Relaxed point defects in ScAgCl4 (Cmmm)

Each is one defect in a periodic cell, named by the atoms that it adds and removes. Nearby atoms may have rearranged, and its site needn't be the most stable one. Unless it was free, the lattice is the bulk crystal's, which may come from another functional.

Mg in place of one Sc atom (Ag8Cl32MgSc7, charge -1), relaxed in r2SCAN:
48
Lattice="0 -8.5775 -7.6016 0 8.5775 -7.6016 9.2329 0 -7.6016" pbc="T T T"
Cl 7.567 0.016 -20.865
Sc 9.232 0.001 -19.001
Cl 9.21 -2.464 -18.931
Ag 9.227 -4.361 -17.084
Ag 4.387 -0.002 -17.103
Cl 7.534 0.014 -17.094
Cl 9.216 -2.446 -15.204
Cl 4.677 -1.84 -15.204
Sc 9.231 0.002 -15.202
Cl 4.637 1.841 -15.204
Cl 9.213 6.143 -15.205
Ag 9.226 -4.359 -13.323
Cl 2.937 -4.265 -13.304
Cl 6.293 -4.309 -13.304
Cl 1.661 -0.016 -13.264
Ag 4.381 -0.002 -13.306
Cl 7.531 0.015 -13.315
Cl 2.937 4.297 -13.304
Cl 6.293 4.282 -13.303
Cl 9.209 -2.463 -11.476
Cl 4.592 -6.733 -11.403
Sc 4.615 -4.287 -11.403
Cl 4.638 -1.842 -11.403
Cl 4.591 1.844 -11.404
Sc 4.615 4.289 -11.405
Cl 4.637 6.735 -11.404
Cl 0.02 2.466 -11.33
Cl 2.937 -4.281 -9.503
Cl 6.293 -4.295 -9.504
Cl 1.696 -0.011 -9.492
Ag 4.848 0.004 -9.5
Cl 7.573 0.019 -9.543
Cl 2.938 4.311 -9.503
Cl 6.292 4.267 -9.504
Ag 0.004 4.361 -9.482
Cl 0.023 -6.141 -7.602
Sc 4.616 -4.288 -7.602
Cl 4.595 -1.84 -7.602
Mg 9.227 0.001 -7.603
Cl 4.555 1.842 -7.602
Cl 0.016 2.448 -7.602
Sc 4.615 4.29 -7.603
Cl 1.7 -0.012 -5.714
Ag 4.841 0.004 -5.703
Ag 0.002 4.363 -5.723
Cl 0.021 2.467 -3.876
Sc 0.001 0.002 -3.812
Cl 1.66 -0.015 -1.942

Mg in place of one Sc atom (Ag8Cl32MgSc7, charge +1), relaxed in r2SCAN:
48
Lattice="0 -8.5775 -7.6016 0 8.5775 -7.6016 9.2329 0 -7.6016" pbc="T T T"
Cl 7.597 -0.011 -20.884
Ag 4.531 -0.002 -17.105
Cl 7.576 -0.008 -17.102
Sc 4.627 -4.291 -15.204
Cl 4.636 -1.815 -15.203
Mg 0.022 -0.014 -15.201
Cl 4.624 1.811 -15.202
Sc 4.63 4.287 -15.203
Cl 2.957 -4.284 -13.299
Cl 6.299 -4.296 -13.305
Cl 1.672 -0.021 -13.277
Ag 4.539 -0.003 -13.302
Cl 7.574 -0.008 -13.302
Cl 2.959 4.294 -13.301
Cl 6.301 4.277 -13.303
Cl 4.618 -6.764 -11.404
Sc 4.631 -4.289 -11.402
Cl 4.642 -1.817 -11.4
Sc 0.018 -0.014 -11.437
Cl 4.618 1.812 -11.401
Cl 0.015 2.533 -11.353
Sc 4.631 4.286 -11.403
Cl 4.643 6.76 -11.405
Cl 0.002 -2.559 -11.35
Ag 0.012 -4.355 -9.486
Cl 2.958 -4.283 -9.502
Cl 6.301 -4.3 -9.502
Cl 1.68 -0.018 -9.497
Ag 4.771 -0.001 -9.5
Cl 7.598 -0.011 -9.519
Ag 0.012 4.327 -9.489
Cl 2.957 4.293 -9.505
Cl 6.299 4.28 -9.5
Cl 0.022 -6.047 -7.6
Cl 0.004 -2.532 -7.601
Cl 4.632 -1.817 -7.602
Sc 0.009 -0.014 -7.601
Cl 4.604 1.812 -7.603
Cl 0.02 2.507 -7.601
Cl 0.013 6.019 -7.601
Ag 0.011 -4.354 -5.714
Cl 1.68 -0.018 -5.704
Ag 4.763 0 -5.704
Ag 0.016 4.327 -5.712
Cl 0.001 -2.559 -3.851
Sc 0.017 -0.014 -3.766
Cl 0.014 2.533 -3.848
Cl 1.669 -0.02 -1.924

Mg in place of one Sc atom (Ag8Cl32MgSc7, atomic moments summing to 0.9 μB), relaxed in r2SCAN:
48
Lattice="0 -8.5775 -7.6016 0 8.5775 -7.6016 9.2329 0 -7.6016" pbc="T T T"
Cl 7.586 0.017 -20.874
Sc 9.231 0.001 -19.006
Cl 9.211 -2.514 -18.946
Ag 9.23 -4.349 -17.089
Ag 4.4 -0.002 -17.104
Cl 7.551 0.014 -17.095
Cl 9.213 -2.49 -15.204
Cl 4.673 -1.834 -15.204
Sc 9.231 0.001 -15.207
Cl 4.632 1.837 -15.204
Cl 9.215 6.079 -15.204
Cl 2.933 -4.265 -13.303
Cl 6.297 -4.309 -13.304
Ag 9.228 -4.349 -13.319
Cl 1.643 -0.016 -13.272
Ag 4.393 -0.002 -13.304
Cl 7.555 0.015 -13.313
Cl 2.934 4.3 -13.304
Cl 6.297 4.279 -13.303
Cl 9.212 -2.513 -11.463
Cl 4.59 -6.737 -11.403
Sc 4.615 -4.287 -11.403
Cl 4.64 -1.837 -11.403
Cl 4.589 1.84 -11.404
Sc 4.615 4.289 -11.405
Cl 4.64 6.74 -11.404
Cl 0.019 2.516 -11.343
Cl 2.934 -4.277 -9.503
Cl 6.296 -4.298 -9.503
Cl 1.678 -0.011 -9.495
Ag 4.835 0.005 -9.502
Cl 7.586 0.019 -9.535
Cl 2.934 4.311 -9.503
Cl 6.296 4.268 -9.503
Ag 0.002 4.35 -9.488
Cl 0.016 -6.077 -7.603
Sc 4.615 -4.288 -7.602
Cl 4.6 -1.834 -7.602
Mg 9.231 0.001 -7.604
Cl 4.558 1.837 -7.602
Cl 0.018 2.493 -7.602
Sc 4.615 4.29 -7.602
Cl 1.676 -0.011 -5.712
Ag 4.831 0.005 -5.702
Ag 0 4.351 -5.718
Cl 0.02 2.516 -3.862
Sc 0 0.001 -3.798
Cl 1.646 -0.015 -1.933
